W3Rh5 (Amm2)

W3Rh5 was built from Mo3Rh5 (Amm2; itself a constructed crystal) by replacing Mo by W.

How was it computed?
The DFT code relaxed the cell in r2SCAN, with the DFT code's soft PAW datasets, plane waves to 500 eV, Gaussian smearing of 0.1 eV. A copy was also relaxed with the hybrid HSE06.

Computing times, on virtual CPUs of a shared Intel Xeon server
Method | k-points | One run
r2SCAN | 8×8×8 | 3.1 min on 1 CPU
r2SCAN+SOC | 8×8×8 | 3 min on 4 CPUs
HSE06 | 7×7×7 | 2.2 min on 8 CPUs
HSE12 | 7×7×7 | 2.6 min on 6 CPUs
One run is the wall time to compute the 8-atom cell from scratch, at fixed geometry with those k-points, plus any analysis of its bands, orbitals and charges, which differs between methods.

The resistivity is only the part that phonons cause in a perfect, ordered crystal, by the Boltzmann equation with harmonic phonons and no thermal expansion. In tests, half of 74 compounds measured 1.1 to 2 times r2SCAN's value, or 1.2 to 2.1 times PBEsol's, in part from their defects. A quarter measured more, carbides often several times as much, and a few about a third less than was computed. Spin-orbit coupling is left out, and can matter with W: in tests with Ta, W, Re, Ir and Pt, leaving it out put the resistivity 4 to 36% low. The mean over directions is the inverse of the mean conductivity, and is near a polycrystal's value. HSE06 tends to make a metal's bands too wide and its moments too large, so a GGA is often nearer to measurement.

Where are the atoms?
The crystal is orthorhombic (Amm2). Its primitive cell in fractional coordinates:
a, b, c = 4.39, 5.509, 5.509 Å; α, β, γ = 59.47°, 90°, 90°
W 0 0.9998 0.9998
W 0 0.5065 0.5065
W 0.5 0.3327 0.3327
Rh 0.5 0.8366 0.8366
Rh 0 0.0047 0.5074
Rh 0 0.5074 0.0047
Rh 0.5 0.3344 0.8384
Rh 0.5 0.8384 0.3344

What does the calculation predict?
Property | r2SCAN | HSE06
Formation energy (eV/atom) | −0.192 | −0.253
Volume per atom (Å³) | 14.35 | 14.15
Resistivity from phonons at 300 K (mean over directions), in μΩ cm | 29.9 | n/a

It has no band gap in r2SCAN, and the states at the Fermi level are mainly Rh d and W d. It has none in HSE06 or HSE12 either.

What is known of its stability?
At 0 K, r2SCAN finds no imaginary vibration in a supercell of 96 atoms.